Relaxed structures from a DFT study of these cases:
- RuO4 adsorbed on a full inhibitor layer of trimethoxy(phenyl)silane (bound by SiPh(OMe)3 + H* → SiC8H11O2* + CH4O; 2.1 per nm²) on amorphous SiO2 with 4.1 OH per nm²
- the reaction [C8H10O2Si]H* + RuO4 → [C8H10O2Si]ORuO2(OH)* at a full inhibitor layer of trimethoxy(phenyl)silane (bound by SiPh(OMe)3 + H* → SiC8H11O2* + CH4O; 2.1 per nm²) on amorphous SiO2 with 4.1 OH per nm²
- the reaction O-H* + RuO4 → O-RuO3(OH)* at a full inhibitor layer of trimethoxy(phenyl)silane (bound by SiPh(OMe)3 + H* → SiC8H11O2* + CH4O; 2.1 per nm²) on amorphous SiO2 with 4.1 OH per nm²
- RuO4 adsorbed on a full inhibitor layer of trimethoxy(phenyl)silane (bound by SiPh(OMe)3 + H* → SiC8H11O2* + CH4O; 2.1 per nm²), less one molecule per cell, on amorphous SiO2 with 4.1 OH per nm²
- the reaction [C8H10O2Si]H* + RuO4 → [C8H10O2Si]ORuO2(OH)* at a full inhibitor layer of trimethoxy(phenyl)silane (bound by SiPh(OMe)3 + H* → SiC8H11O2* + CH4O; 2.1 per nm²), less one molecule per cell, on amorphous SiO2 with 4.1 OH per nm²
- the reaction O-H* + RuO4 → O-RuO3(OH)* at a full inhibitor layer of trimethoxy(phenyl)silane (bound by SiPh(OMe)3 + H* → SiC8H11O2* + CH4O; 2.1 per nm²), less one molecule per cell, on amorphous SiO2 with 4.1 OH per nm²

They can include metastable forms and reference structures, such as a clean host or a free molecule. Learned potentials proposed many of the starting structures, and made any amorphous part.

A slab (C16H32O64Si31), relaxed in r2SCAN+rVV10 with the first 34 atoms held:
143
Lattice="12.0481 0 0 -0.1842 12.0409 0 0 0 30" pbc="T T F"
H 6.495 8.504 6
H 1.397 2.37 6.221
H 5.891 4.253 6.189
H 11.44 11.547 6.235
O 0.269 11.591 6.618
O 0.771 2.226 6.933
O 8.161 3.645 7.092
H 10.633 4.226 7.212
Si 6.606 3.958 7.436
Si 6.571 8.685 7.449
Si 0.771 0.764 7.654
O 7.192 10.182 7.744
H 2.94 4.14 7.884
Si 9.444 3.98 8.027
O 5.941 2.668 8.148
O 7.549 7.546 8.092
O 5.076 8.57 8.086
O 2.237 0.405 8.21
O 6.488 5.182 8.481
O 9.145 0.083 8.704
O 11.695 0.874 8.784
O 9.067 5.368 8.81
O 3.884 10.753 8.875
O 9.703 2.679 8.951
Si 7.654 6.183 8.968
Si 7.948 10.878 9.001
Si 3.326 0.06 9.346
Si 10.2 1.178 9.301
Si 4.285 9.267 9.312
O 8.806 9.659 9.647
O 2.968 8.441 9.835
O 6.863 11.426 10.101
O 5.329 9.28 10.562
O 2.308 11.819 10.685
Si 3.008 4.286 9.328
O 3.001 5.882 9.467
O 4.472 1.163 9.659
Si 5.365 2.514 9.67
O 4.378 3.742 9.992
O 1.793 3.569 10.13
O 7.315 6.436 10.53
Si 2.845 7.021 10.568
O 6.527 2.619 10.811
O 10.338 1.094 10.904
Si 9.194 9.475 11.214
O 1.39 6.812 11.259
O 10.676 10.005 11.491
Si 1.285 3.308 11.65
O 11.717 3.273 11.55
O 4.127 7.026 11.576
O 8.998 7.965 11.731
Si 7.093 11.492 11.704
O 9.032 3.174 11.796
Si 10.443 2.354 11.928
Si 4.956 8.399 11.915
Si 7.595 2.434 12.025
Si 7.654 7.084 11.963
Si 2.006 0.284 12.14
O 7.948 0.859 12.066
O 8.162 10.353 12.101
O 1.946 1.921 12.211
O 0.33 11.79 12.374
O 6.395 7.968 12.51
O 1.697 4.59 12.588
Si 1.17 6.131 12.718
O 5.84 11.311 12.705
O 3.955 9.26 12.838
Si 11.406 10.592 12.81
O 7.966 5.992 13.108
O 11.704 6.146 13.323
O 2.765 11.637 13.269
O 10.723 1.825 13.417
O 0.203 9.327 13.364
O 7.085 2.778 13.524
H 5.069 5.201 13.596
O 1.943 7.183 13.697
O 10.32 11.233 13.846
Si 3.375 10.284 13.951
H 7.908 10.202 14.173
H 3.496 4.838 14.337
Si 1.166 8.472 14.351
Si 5.963 11.274 14.362
Si 10.286 0.689 14.493
C 4.536 5.087 14.544
H 2.854 2.486 14.698
Si 8.357 6.159 14.674
Si 11.256 6.576 14.841
O 9.717 7.042 14.814
O 7.207 10.355 14.816
O 6.198 0.735 14.922
O 8.757 1.061 14.861
Si 7.34 1.869 14.881
O 2.273 9.515 14.868
O 4.578 10.682 14.928
H 4.991 4.274 15.118
O 8.685 4.689 15.308
O 4.558 6.315 15.274
O 0.149 7.774 15.419
H 1.547 1.595 15.512
O 1.378 3.665 15.479
H 9.618 4.546 15.527
O 7.189 6.876 15.493
C 2.181 2.482 15.554
O 11.243 0.714 15.785
O 11.364 5.271 15.805
O 7.139 2.74 16.216
H 7.553 3.615 16.154
H 11.328 1.545 16.288
Si 5.76 6.708 16.28
H 2.775 2.462 16.47
Si 0.381 4.289 16.577
C 5.342 8.281 17.133
O 11.506 3.056 17.162
H 3.223 7.887 17.161
H 7.367 9.009 17.236
O 5.943 5.438 17.304
C 4.009 8.579 17.443
C 6.333 9.2 17.497
H 3.196 4.431 17.553
H 9.802 3.992 17.916
C 1.22 5.237 17.915
H 7.935 5.597 17.89
C 3.676 9.762 18.088
C 6.002 10.385 18.141
C 10.519 3.213 18.186
C 2.587 5.074 18.178
H 9.984 2.27 18.282
C 6.94 5.398 18.308
H 2.637 9.985 18.301
C 4.672 10.667 18.434
H 6.778 11.097 18.395
H 11.485 6.299 18.514
H 6.939 4.399 18.747
C 0.491 6.128 18.714
H 4.413 11.601 18.921
H 10.993 3.469 19.135
H 6.745 6.14 19.09
C 3.195 5.761 19.221
H 4.257 5.635 19.394
C 1.1 6.82 19.752
C 2.453 6.629 20.011
H 0.524 7.513 20.354
H 2.933 7.176 20.814

A slab (C16H32O68RuSi31), relaxed in r2SCAN+rVV10 with the first 34 atoms held:
148
Lattice="12.0481 0 0 -0.1842 12.0409 0 0 0 27.5" pbc="T T F"
H 6.495 8.504 6
H 1.397 2.37 6.221
H 5.891 4.253 6.189
H 11.44 11.547 6.235
O 0.269 11.591 6.618
O 0.771 2.226 6.933
O 8.161 3.645 7.092
H 10.633 4.226 7.212
Si 6.606 3.958 7.436
Si 6.571 8.685 7.449
Si 0.771 0.764 7.654
O 7.192 10.182 7.743
H 2.94 4.14 7.884
Si 9.444 3.98 8.027
O 5.941 2.668 8.148
O 7.549 7.546 8.092
O 5.076 8.57 8.086
O 2.237 0.405 8.21
O 6.488 5.182 8.481
O 9.145 0.083 8.704
O 11.695 0.874 8.784
O 9.067 5.368 8.81
O 3.884 10.753 8.875
O 9.703 2.679 8.951
Si 7.654 6.183 8.968
Si 7.948 10.878 9
Si 3.326 0.06 9.347
Si 10.2 1.178 9.301
Si 4.285 9.267 9.312
O 8.806 9.659 9.647
O 2.968 8.441 9.835
O 6.863 11.426 10.101
O 5.329 9.28 10.562
O 2.308 11.819 10.685
Si 2.999 4.287 9.329
O 2.971 5.88 9.482
O 4.471 1.165 9.661
Si 5.359 2.519 9.667
O 4.374 3.749 9.989
O 1.79 3.548 10.12
O 7.328 6.435 10.534
Si 2.833 7.026 10.581
O 6.527 2.632 10.804
O 10.342 1.096 10.904
Si 9.205 9.483 11.212
O 1.389 6.824 11.296
O 10.686 10.017 11.486
Si 1.296 3.306 11.648
O 11.726 3.274 11.563
O 4.129 7.025 11.575
O 9.011 7.974 11.725
Si 7.096 11.484 11.704
O 9.039 3.172 11.793
Si 10.453 2.354 11.931
Si 4.958 8.397 11.912
Si 7.602 2.436 12.005
Si 7.667 7.095 11.964
Si 2.013 0.282 12.141
O 7.937 0.86 12.055
O 8.177 10.362 12.104
O 1.952 1.916 12.209
O 0.343 11.779 12.39
O 6.401 7.977 12.501
O 1.736 4.586 12.571
O 5.849 11.289 12.711
Si 1.187 6.115 12.751
O 3.958 9.253 12.843
Si 11.423 10.573 12.815
O 7.99 6.035 13.131
O 0.208 9.294 13.349
O 2.782 11.64 13.265
O 10.728 1.809 13.416
O 11.738 6.091 13.39
O 7.097 2.771 13.514
O 1.965 7.169 13.727
H 5.477 5.092 13.889
Si 3.367 10.279 13.949
O 10.352 11.213 13.869
H 3.772 4.772 14.271
H 7.922 10.202 14.254
Si 1.162 8.454 14.361
Si 5.953 11.252 14.365
Si 10.307 0.674 14.494
H 3.01 2.522 14.693
C 4.755 4.962 14.701
Si 8.342 6.225 14.709
O 8.752 0.996 14.82
Si 7.359 1.823 14.835
O 6.183 0.729 14.903
Si 11.295 6.511 14.919
O 9.759 6.987 14.888
O 2.258 9.521 14.861
O 7.184 10.34 14.858
O 4.566 10.674 14.934
H 1.527 1.654 15.15
H 5.056 4.101 15.309
C 2.202 2.469 15.421
O 1.503 3.715 15.399
O 8.57 4.769 15.371
O 7.186 7.071 15.446
O 0.159 7.771 15.439
H 7.805 4.15 15.479
O 4.663 6.136 15.496
O 11.224 0.741 15.809
O 11.505 5.269 15.924
O 7.233 2.804 16.108
H 11.38 1.594 16.265
H 2.628 2.258 16.406
Si 5.86 6.785 16.368
Si 0.559 4.276 16.591
H 8.859 4.071 16.862
H 3.163 7.637 17.031
C 5.204 8.318 17.146
O 11.814 2.975 17.22
C 3.825 8.424 17.375
H 7.103 9.301 17.426
O 6.309 5.694 17.517
O 7.781 0.774 17.554
H 3.36 4.123 17.581
C 6.035 9.343 17.61
O 8.889 3.678 17.774
C 1.492 5.16 17.916
C 3.29 9.53 18.028
Ru 7.592 2.36 18.082
C 2.825 4.836 18.2
H 2.218 9.601 18.171
H 8.128 6.308 18.328
C 5.503 10.438 18.281
O 5.983 2.754 18.36
H 11.881 6.41 18.501
C 4.129 10.535 18.485
C 11.67 2.677 18.612
C 7.098 6.088 18.63
H 6.162 11.219 18.639
H 11.205 1.694 18.688
C 0.86 6.125 18.712
H 3.718 11.399 18.996
H 0.597 2.655 19.103
H 11.029 3.411 19.1
H 6.674 6.968 19.124
H 7.124 5.264 19.346
C 3.496 5.438 19.257
H 4.528 5.176 19.45
O 8.248 2.315 19.642
C 1.532 6.736 19.762
C 2.849 6.386 20.04
H 1.033 7.489 20.36
H 3.376 6.866 20.856

A slab (C16H32O68RuSi31), relaxed in r2SCAN+rVV10 with the first 34 atoms held:
148
Lattice="12.0481 0 0 -0.1842 12.0409 0 0 0 27.5" pbc="T T F"
H 6.495 8.504 6
H 1.397 2.37 6.221
H 5.891 4.253 6.189
H 11.44 11.547 6.235
O 0.269 11.591 6.618
O 0.771 2.226 6.933
O 8.161 3.645 7.092
H 10.633 4.226 7.212
Si 6.606 3.958 7.436
Si 6.571 8.685 7.449
Si 0.771 0.764 7.654
O 7.192 10.182 7.743
H 2.94 4.14 7.884
Si 9.444 3.98 8.027
O 5.941 2.668 8.148
O 7.549 7.546 8.092
O 5.076 8.57 8.086
O 2.237 0.405 8.21
O 6.488 5.182 8.481
O 9.145 0.083 8.704
O 11.695 0.874 8.784
O 9.067 5.368 8.81
O 3.884 10.753 8.875
O 9.703 2.679 8.951
Si 7.654 6.183 8.968
Si 7.948 10.878 9
Si 3.326 0.06 9.347
Si 10.2 1.178 9.301
Si 4.285 9.267 9.312
O 8.806 9.659 9.647
O 2.968 8.441 9.835
O 6.863 11.426 10.101
O 5.329 9.28 10.562
O 2.308 11.819 10.685
Si 3 4.288 9.329
O 2.974 5.881 9.48
O 4.471 1.165 9.661
Si 5.359 2.519 9.666
O 4.374 3.748 9.989
O 1.79 3.55 10.12
O 7.328 6.434 10.534
Si 2.835 7.025 10.581
O 6.527 2.633 10.804
O 10.342 1.096 10.904
Si 9.205 9.484 11.213
O 1.39 6.821 11.294
O 10.686 10.017 11.487
Si 1.296 3.306 11.648
O 11.727 3.275 11.561
O 4.13 7.025 11.575
O 9.01 7.975 11.725
Si 7.096 11.485 11.704
O 9.04 3.173 11.79
Si 10.453 2.355 11.93
Si 4.959 8.397 11.912
Si 7.602 2.438 12.003
Si 7.667 7.096 11.964
Si 2.013 0.282 12.141
O 7.936 0.861 12.056
O 8.178 10.363 12.104
O 1.951 1.916 12.209
O 0.343 11.779 12.389
O 6.402 7.978 12.501
O 1.736 4.584 12.574
O 5.85 11.289 12.711
Si 1.189 6.114 12.751
O 3.959 9.254 12.843
Si 11.423 10.574 12.815
O 7.99 6.036 13.132
O 2.781 11.64 13.264
O 10.727 1.812 13.415
O 11.739 6.091 13.389
O 0.207 9.295 13.351
O 7.099 2.774 13.512
O 1.967 7.171 13.724
H 5.497 5.066 13.904
Si 3.367 10.28 13.949
O 10.353 11.215 13.87
H 3.785 4.764 14.268
H 7.923 10.207 14.262
Si 1.163 8.455 14.36
Si 5.952 11.254 14.366
Si 10.307 0.677 14.494
H 2.974 2.521 14.631
C 4.762 4.956 14.708
Si 8.346 6.226 14.71
O 8.751 0.996 14.82
Si 7.359 1.824 14.832
O 6.181 0.733 14.899
Si 11.298 6.51 14.919
O 9.763 6.988 14.888
O 2.259 9.522 14.861
O 7.182 10.344 14.862
O 4.565 10.676 14.935
H 1.559 1.662 15.279
H 5.049 4.104 15.336
C 2.242 2.5 15.437
O 1.528 3.737 15.416
O 8.573 4.769 15.37
O 7.192 7.073 15.449
O 0.162 7.769 15.439
H 7.806 4.154 15.48
O 4.666 6.144 15.482
O 11.224 0.748 15.808
O 11.507 5.266 15.922
O 7.233 2.805 16.106
H 11.377 1.602 16.261
H 2.768 2.352 16.385
Si 5.86 6.789 16.362
Si 0.564 4.282 16.599
H 8.879 4.048 16.855
H 3.162 7.648 17.012
C 5.204 8.32 17.144
O 11.82 2.977 17.216
C 3.825 8.43 17.366
H 7.106 9.293 17.442
O 6.297 5.691 17.508
O 7.743 0.77 17.561
H 3.374 4.202 17.584
C 6.038 9.337 17.622
O 8.911 3.652 17.765
C 1.474 5.173 17.935
C 3.291 9.531 18.027
Ru 7.586 2.362 18.08
C 2.818 4.89 18.212
H 2.219 9.605 18.165
H 8.131 6.269 18.31
C 5.507 10.427 18.302
O 5.987 2.79 18.361
H 11.826 6.362 18.539
C 4.132 10.528 18.499
C 11.69 2.655 18.605
C 7.099 6.068 18.617
H 11.253 1.658 18.668
C 0.813 6.108 18.744
H 6.166 11.201 18.672
H 3.722 11.387 19.017
H 0.618 2.654 19.093
H 11.03 3.364 19.104
H 6.694 6.956 19.114
H 7.112 5.243 19.332
C 3.471 5.501 19.275
H 4.512 5.271 19.462
O 8.246 2.317 19.638
C 1.469 6.729 19.799
C 2.797 6.419 20.07
H 0.946 7.458 20.408
H 3.31 6.906 20.89

A slab (C16H32O64Si31), relaxed in r2SCAN+rVV10 with the first 34 atoms held:
143
Lattice="12.0481 0 0 -0.1842 12.0409 0 0 0 30" pbc="T T F"
H 6.495 8.504 6
H 1.397 2.37 6.221
H 5.891 4.253 6.189
H 11.44 11.547 6.235
O 0.269 11.591 6.618
O 0.771 2.226 6.933
O 8.161 3.645 7.092
H 10.633 4.226 7.212
Si 6.606 3.958 7.436
Si 6.571 8.685 7.449
Si 0.771 0.764 7.654
O 7.192 10.182 7.744
H 2.94 4.14 7.884
Si 9.444 3.98 8.027
O 5.941 2.668 8.148
O 7.549 7.546 8.092
O 5.076 8.57 8.086
O 2.237 0.405 8.21
O 6.488 5.182 8.481
O 9.145 0.083 8.704
O 11.695 0.874 8.784
O 9.067 5.368 8.81
O 3.884 10.753 8.875
O 9.703 2.679 8.951
Si 7.654 6.183 8.968
Si 7.948 10.878 9.001
Si 3.326 0.06 9.346
Si 10.2 1.178 9.301
Si 4.285 9.267 9.312
O 8.806 9.659 9.647
O 2.968 8.441 9.835
O 6.863 11.426 10.101
O 5.329 9.28 10.562
O 2.308 11.819 10.685
Si 3.019 4.3 9.33
O 3.034 5.895 9.465
O 4.471 1.162 9.659
Si 5.368 2.51 9.67
O 4.382 3.74 9.995
O 1.8 3.62 10.158
O 7.316 6.457 10.521
Si 2.859 7.025 10.574
O 6.521 2.608 10.821
O 10.342 1.093 10.901
Si 9.194 9.477 11.21
O 1.408 6.797 11.265
O 10.675 10.031 11.443
O 11.71 3.276 11.531
O 4.133 7.037 11.589
Si 1.271 3.326 11.661
O 9.025 7.966 11.733
Si 7.098 11.486 11.707
O 9.028 3.167 11.776
Si 10.441 2.356 11.922
Si 4.982 8.398 11.926
Si 7.604 2.416 12.02
Si 7.688 7.073 11.96
Si 2.004 0.304 12.13
O 7.973 0.846 12.052
O 8.153 10.336 12.102
O 1.957 1.944 12.213
O 0.315 11.842 12.345
O 6.42 7.943 12.518
O 1.632 4.592 12.651
Si 1.135 6.152 12.729
O 5.854 11.338 12.728
Si 11.416 10.613 12.753
O 3.997 9.269 12.864
O 8.038 5.925 13.026
H 5.617 4.87 13.209
O 0.274 9.367 13.242
H 3.847 4.822 13.285
O 11.662 6.209 13.302
O 2.755 11.647 13.259
O 10.746 1.81 13.398
O 7.102 2.735 13.526
O 1.912 7.19 13.726
O 10.323 11.205 13.81
C 4.757 4.801 13.876
Si 3.378 10.304 13.948
Si 1.141 8.519 14.312
H 7.934 10.245 14.311
H 4.81 3.851 14.418
Si 5.962 11.299 14.386
Si 10.337 0.666 14.468
Si 8.541 5.743 14.553
O 9.213 4.282 14.669
O 4.728 5.909 14.776
O 8.805 0.999 14.868
Si 7.426 1.862 14.891
H 2.202 2.251 14.916
Si 11.279 6.583 14.857
O 9.694 6.845 14.932
O 2.262 9.538 14.855
O 7.151 10.321 14.867
O 4.557 10.739 14.942
O 6.244 0.756 14.958
H 2.313 3.97 15.335
O 0.047 7.916 15.351
H 9.417 3.964 15.568
O 7.318 6.009 15.559
O 11.331 0.687 15.731
C 2.062 2.977 15.715
O 11.794 5.397 15.814
H 11.851 1.502 15.88
Si 5.767 6.04 16.015
O 0.691 2.918 16.131
O 7.422 2.749 16.227
H 6.737 3.412 16.448
H 2.717 2.728 16.552
H 3.213 7.322 16.678
Si 11.941 4.167 16.834
C 5.339 7.576 16.926
O 5.673 4.68 16.957
O 10.429 3.62 17.103
C 3.998 7.939 17.105
H 7.378 8.168 17.292
C 6.333 8.41 17.45
H 3.685 4.789 17.604
C 3.659 9.095 17.794
H 10.505 1.712 17.933
H 0.684 6.816 17.918
H 2.618 9.378 17.897
C 4.676 4.496 17.96
H 8.978 2.598 18.103
C 10.06 2.689 18.131
C 5.996 9.568 18.138
H 4.657 3.439 18.225
C 0.822 4.706 18.333
C 4.659 9.909 18.313
H 6.777 10.217 18.517
C 1.066 6.06 18.596
H 4.917 5.086 18.846
H 4.398 10.822 18.835
H 1.19 2.694 19.023
H 10.382 3.061 19.106
C 1.349 3.751 19.214
C 1.811 6.446 19.703
H 2.008 7.496 19.883
C 2.087 4.136 20.326
C 2.318 5.486 20.569
H 2.487 3.386 20.998
H 2.902 5.788 21.43

A slab (C16H32O68RuSi31), relaxed in r2SCAN+rVV10 with the first 34 atoms held:
148
Lattice="12.0481 0 0 -0.1842 12.0409 0 0 0 27.5" pbc="T T F"
H 6.495 8.504 6
H 1.397 2.37 6.221
H 5.891 4.253 6.189
H 11.44 11.547 6.235
O 0.269 11.591 6.618
O 0.771 2.226 6.933
O 8.161 3.645 7.092
H 10.633 4.226 7.212
Si 6.606 3.958 7.436
Si 6.571 8.685 7.449
Si 0.771 0.764 7.654
O 7.192 10.182 7.743
H 2.94 4.14 7.884
Si 9.444 3.98 8.027
O 5.941 2.668 8.148
O 7.549 7.546 8.092
O 5.076 8.57 8.086
O 2.237 0.405 8.21
O 6.488 5.182 8.481
O 9.145 0.083 8.704
O 11.695 0.874 8.784
O 9.067 5.368 8.81
O 3.884 10.753 8.875
O 9.703 2.679 8.951
Si 7.654 6.183 8.968
Si 7.948 10.878 9
Si 3.326 0.06 9.347
Si 10.2 1.178 9.301
Si 4.285 9.267 9.312
O 8.806 9.659 9.647
O 2.968 8.441 9.835
O 6.863 11.426 10.101
O 5.329 9.28 10.562
O 2.308 11.819 10.685
Si 3.016 4.299 9.33
O 3.013 5.893 9.472
O 4.47 1.164 9.659
Si 5.364 2.513 9.667
O 4.383 3.745 9.993
O 1.802 3.6 10.148
O 7.308 6.456 10.519
Si 2.849 7.026 10.581
O 6.527 2.613 10.808
O 10.348 1.1 10.901
Si 9.193 9.474 11.213
O 1.404 6.798 11.287
O 11.721 3.283 11.542
O 10.671 10.026 11.468
O 4.131 7.033 11.588
Si 1.286 3.321 11.659
O 9.013 7.963 11.729
Si 7.098 11.489 11.705
O 9.035 3.174 11.782
Si 10.45 2.363 11.922
Si 4.975 8.398 11.923
O 7.976 0.85 12.043
Si 7.609 2.421 12.004
Si 7.673 7.073 11.96
Si 2.008 0.298 12.134
O 8.153 10.339 12.105
O 1.96 1.937 12.217
O 0.32 11.83 12.348
O 6.412 7.953 12.518
O 1.674 4.585 12.639
O 5.852 11.344 12.723
Si 1.159 6.139 12.754
Si 11.425 10.605 12.774
O 3.988 9.267 12.858
O 8 5.93 13.036
O 0.274 9.356 13.269
O 2.759 11.639 13.262
O 10.746 1.821 13.402
O 11.704 6.147 13.366
O 7.09 2.732 13.509
H 3.821 4.787 13.552
H 5.594 4.804 13.561
O 1.935 7.191 13.734
O 10.35 11.218 13.84
Si 3.375 10.294 13.953
C 4.701 4.767 14.189
H 7.903 10.196 14.223
Si 1.151 8.505 14.334
Si 5.96 11.286 14.379
Si 10.335 0.681 14.474
Si 8.488 5.86 14.585
O 8.792 1.008 14.845
H 4.705 3.827 14.754
O 9.69 6.937 14.814
O 7.18 10.343 14.843
Si 7.402 1.838 14.854
H 1.516 3.389 14.908
O 9.108 4.402 14.884
Si 11.256 6.589 14.891
O 2.271 9.53 14.87
O 4.563 10.719 14.939
O 6.223 0.746 14.963
O 4.644 5.891 15.062
O 0.068 7.895 15.376
H 8.698 3.911 15.618
O 7.268 6.244 15.551
O 11.299 0.734 15.759
H 1.986 1.94 15.832
C 1.668 2.979 15.908
O 11.64 5.397 15.898
H 11.638 1.595 16.07
O 7.434 2.769 16.176
Si 5.775 6.188 16.179
H 6.723 3.378 16.443
H 2.436 3.559 16.426
O 0.431 3.003 16.648
H 3.269 7.478 17.024
C 5.407 7.766 17.036
Si 11.857 4.435 17.158
O 5.752 4.865 17.198
H 7.468 8.385 17.169
C 4.084 8.135 17.311
C 6.439 8.639 17.399
O 9.774 6.663 17.728
H 10.439 1.942 17.751
O 10.376 4.026 17.813
C 3.801 9.346 17.927
C 6.156 9.846 18.025
H 0.271 7.218 18.121
H 2.772 9.635 18.102
C 4.837 10.2 18.287
H 6.963 10.522 18.284
C 10.163 2.736 18.441
O 7.696 4.591 18.369
C 0.923 5.183 18.418
C 6.331 4.909 18.488
H 9.101 2.669 18.66
C 0.915 6.557 18.692
H 4.616 11.152 18.756
Ru 9.163 5.645 18.932
H 1.803 3.291 18.965
H 6.176 5.885 18.955
H 5.858 4.119 19.079
C 1.778 4.359 19.161
H 10.747 2.671 19.36
C 1.728 7.083 19.687
O 7.969 6.86 19.758
H 1.709 8.146 19.894
C 2.605 4.89 20.143
H 8.446 7.597 20.163
O 9.898 5.024 20.311
C 2.578 6.253 20.409
H 3.265 4.239 20.706
H 3.221 6.671 21.174
